Relaxed point defects in InOCl (Pmmn)

Each is one defect in a periodic cell, named by the atoms that it adds and removes. Nearby atoms may have rearranged, and its site needn't be the most stable one. Unless it was free, the lattice is the bulk crystal's, which may come from another functional.

Zn in place of one In atom (Cl16In15O16Zn, charge -1), loosely relaxed in r2SCAN+rVV10:
48
Lattice="-7.0656 0 8.0644 -7.0656 0 -8.0644 -7.0656 -8.1544 0" pbc="T T T"
Zn -13.267 -7.14 -7.183
In -9.722 -3.062 -7.071
Cl -11.558 -7.159 -5.366
Cl -14.958 -7.128 -5.351
Cl -11.49 -3.058 -5.266
Cl -7.953 -3.06 -5.269
Cl -13.253 -5.144 -2.786
Cl -9.732 -5.108 -2.793
Cl -9.711 -1.053 -2.799
Cl -6.185 -1.003 -2.781
In -15.024 -5.101 -0.98
In -11.487 -5.105 -0.978
In -7.936 -5.129 -0.986
In -11.508 -0.997 -0.995
In -7.956 -1.022 -0.982
In -4.421 -1.02 -0.972
O -18.52 -7.137 -0.443
O -15.024 -7.138 -0.354
O -7.977 -7.14 -0.414
O -15.02 -3.051 -0.384
O -11.489 -3.053 -0.392
O -7.953 -3.073 -0.387
O -4.425 -3.07 -0.382
O -11.488 -7.139 -0.345
O -16.781 -5.093 0.381
O -13.256 -5.083 0.391
O -9.728 -5.094 0.381
O -6.187 -5.148 0.362
O -13.252 -0.974 0.358
O -9.714 -1.031 0.372
O -6.193 -1.037 0.394
O -2.663 -1.029 0.387
In -16.85 -7.141 1.002
In -13.257 -7.137 1.015
In -9.666 -7.138 1.018
In -9.721 -3.06 0.986
In -6.189 -3.115 0.982
In -13.253 -3.006 0.978
Cl -15.036 -7.126 2.799
Cl -11.479 -7.132 2.809
Cl -11.489 -3.067 2.792
Cl -7.956 -3.038 2.794
Cl -13.259 -5.065 5.236
Cl -6.194 -1.073 5.235
Cl -9.712 -5.065 5.268
Cl -9.73 -1.033 5.277
In -11.508 -5.124 7.074
In -7.937 -0.997 7.079

Zn in place of one In atom (Cl16In15O16Zn, charge +1), loosely relaxed in r2SCAN+rVV10:
48
Lattice="-7.0656 0 8.0644 -7.0656 0 -8.0644 -7.0656 -8.1544 0" pbc="T T T"
Zn -13.411 -7.302 -7.311
In -9.683 -3.054 -7.066
Cl -11.773 -5.826 -5.601
Cl -14.886 -7.259 -5.44
Cl -7.942 -3.139 -5.266
Cl -11.409 -2.624 -5.249
Cl -9.862 -5.077 -2.933
Cl -13.289 -5.077 -2.811
Cl -9.689 -1.087 -2.757
Cl -6.184 -1.141 -2.794
In -8.176 -5.126 -1.177
In -15.004 -5.119 -1.02
In -11.565 -5.133 -0.993
In -11.504 -1.052 -1.006
In -7.92 -1.111 -0.978
In -4.435 -1.075 -0.995
O -7.942 -7.077 -0.48
O -14.998 -7.185 -0.406
O -11.506 -7.176 -0.386
O -15.03 -3.071 -0.415
O -11.485 -3.091 -0.378
O -18.588 -7.17 -0.285
O -7.834 -3.229 -0.29
O -4.477 -3.152 -0.305
O -9.773 -5.132 0.317
O -13.28 -1.043 0.294
O -2.643 -1.035 0.299
O -16.721 -5.114 0.367
O -13.285 -5.118 0.384
O -9.692 -1.089 0.371
O -6.201 -1.051 0.395
In -16.753 -7.179 0.908
In -13.258 -7.159 1.006
In -9.697 -7.169 0.983
In -13.271 -3.053 0.975
In -9.732 -3.124 1.025
In -6.147 -3.038 1.138
O -5.665 -5.288 1.186
Cl -15.162 -7.201 2.79
Cl -11.489 -7.058 2.783
Cl -7.963 -3.143 2.84
Cl -11.5 -3.022 2.795
Cl -9.73 -5.199 5.242
Cl -9.763 -1.055 5.226
Cl -6.174 -0.96 5.212
Cl -13.239 -5.12 5.435
In -7.954 -1.031 6.986
In -11.38 -5.162 7.099

Zn in place of one In atom (Cl16In15O16Zn, charge +3), loosely relaxed in r2SCAN+rVV10:
48
Lattice="-7.0656 0 8.0644 -7.0656 0 -8.0644 -7.0656 -8.1544 0" pbc="T T T"
In -9.708 -3.05 -7.054
Zn -13.241 -7.895 -6.305
Cl -15.041 -7.056 -5.299
Cl -11.446 -7.048 -5.3
Cl -11.477 -3.132 -5.248
Cl -7.976 -2.981 -5.245
Cl -9.817 -5.044 -2.948
Cl -13.249 -5.168 -2.821
Cl -6.185 -0.986 -2.789
Cl -9.752 -0.847 -2.74
In -8.109 -4.893 -1.267
In -14.977 -5.106 -1.023
In -11.512 -5.092 -1.029
In -11.535 -1.046 -0.978
In -7.95 -0.943 -0.998
In -4.408 -0.95 -1.006
O -19.125 -6.905 -0.745
O -7.461 -6.921 -0.723
O -14.999 -7.098 -0.29
O -11.468 -7.095 -0.316
O -15.05 -3.091 -0.338
O -11.442 -3.076 -0.339
O -4.503 -3.051 -0.28
O -7.858 -3.038 -0.281
O -6.216 -6.566 0.019
O -16.866 -5.146 0.272
O -9.626 -5.126 0.264
O -2.565 -0.927 0.347
O -13.238 -5.084 0.369
O -13.251 -1.07 0.424
O -9.795 -0.914 0.365
O -6.169 -0.912 0.379
In -9.722 -3.044 1.014
In -16.646 -7.086 1.142
In -13.226 -7.067 1.077
In -9.803 -7.085 1.098
In -13.245 -3.115 1.053
In -6.18 -2.815 1.144
Cl -7.951 -3.133 2.817
Cl -11.454 -2.975 2.825
Cl -14.954 -7.062 2.923
Cl -11.497 -7.063 2.899
Cl -9.618 -5.075 5.129
Cl -13.248 -4.674 5.281
Cl -6.177 -1.215 5.282
Cl -9.684 -0.913 5.3
In -11.321 -4.906 6.808
In -7.898 -1.068 7.065

Zn in place of one In atom (Cl16In15O16Zn, atomic moments summing to 0.9 μB), relaxed in r2SCAN+rVV10:
48
Lattice="-7.0656 0 8.0644 -7.0656 0 -8.0644 -7.0656 -8.1544 0" pbc="T T T"
Zn -13.254 -7.138 -7.277
In -9.722 -3.062 -7.06
Cl -14.924 -7.135 -5.4
Cl -11.597 -7.132 -5.411
Cl -11.487 -3.086 -5.259
Cl -7.958 -3.027 -5.258
Cl -13.254 -5.136 -2.777
Cl -9.747 -5.108 -2.799
Cl -9.695 -1.039 -2.802
Cl -6.188 -0.996 -2.777
In -15.008 -5.107 -0.971
In -11.502 -5.108 -0.969
In -7.962 -5.11 -1.026
In -11.481 -1.016 -1.028
In -7.942 -1.018 -0.973
In -4.436 -1.017 -0.968
O -18.573 -7.139 -0.435
O -7.928 -7.139 -0.423
O -7.93 -3.081 -0.362
O -4.447 -3.081 -0.359
O -14.997 -3.044 -0.36
O -11.513 -3.044 -0.36
O -15.022 -7.139 -0.332
O -11.487 -7.139 -0.326
O -6.188 -5.18 0.344
O -13.254 -0.943 0.346
O -16.787 -5.094 0.36
O -13.256 -5.086 0.415
O -9.723 -5.095 0.36
O -9.721 -1.03 0.359
O -6.19 -1.039 0.414
O -2.657 -1.029 0.361
In -16.836 -7.139 1.018
In -13.257 -7.139 1.046
In -9.678 -7.139 1.028
In -9.721 -3.061 1.003
In -6.19 -3.107 1.016
In -13.256 -3.017 1.016
Cl -15.049 -7.134 2.822
Cl -11.471 -7.132 2.827
Cl -7.957 -3.084 2.806
Cl -11.485 -3.024 2.805
Cl -13.256 -5.048 5.24
Cl -6.191 -1.087 5.24
Cl -9.696 -5.096 5.261
Cl -9.748 -1.026 5.265
In -11.48 -5.109 7.035
In -7.962 -1.016 7.04

Zn in place of one In atom (Cl16In15O16Zn, charge +2, atomic moments summing to 0.9 μB), loosely relaxed in r2SCAN+rVV10:
48
Lattice="-7.0656 0 8.0644 -7.0656 0 -8.0644 -7.0656 -8.1544 0" pbc="T T T"
Zn -13.377 -7.291 -7.356
In -9.698 -3.047 -7.052
Cl -11.778 -5.808 -5.593
Cl -14.817 -7.363 -5.495
Cl -7.956 -3.13 -5.257
Cl -11.43 -2.632 -5.244
Cl -9.876 -5.071 -2.941
Cl -13.298 -5.053 -2.814
Cl -6.188 -1.151 -2.808
Cl -9.686 -1.062 -2.787
In -8.182 -5.113 -1.198
In -15.001 -5.122 -1.021
In -11.575 -5.137 -1.004
In -11.482 -1.065 -1.05
In -7.919 -1.106 -1.002
In -4.45 -1.076 -1.01
O -7.922 -7.074 -0.477
O -14.998 -7.182 -0.402
O -11.511 -7.177 -0.389
O -15.015 -3.06 -0.393
O -11.519 -3.081 -0.361
O -18.624 -7.185 -0.259
O -7.846 -3.221 -0.296
O -4.495 -3.162 -0.286
O -9.778 -5.127 0.299
O -9.705 -1.086 0.345
O -13.29 -1.037 0.276
O -2.65 -1.037 0.279
O -16.731 -5.117 0.362
O -13.287 -5.123 0.389
O -6.206 -1.046 0.384
In -16.733 -7.188 0.917
In -13.254 -7.164 1.017
In -9.706 -7.169 0.971
In -13.277 -3.078 1.013
In -9.731 -3.118 1.028
In -6.17 -3.017 1.138
O -5.673 -5.326 1.192
Cl -15.157 -7.205 2.798
Cl -11.463 -7.063 2.781
Cl -7.969 -3.174 2.839
Cl -11.504 -3.009 2.795
Cl -9.727 -5.225 5.246
Cl -9.78 -1.08 5.205
Cl -6.181 -0.952 5.219
Cl -13.239 -5.139 5.434
In -7.991 -1.028 6.949
In -11.38 -5.154 7.081
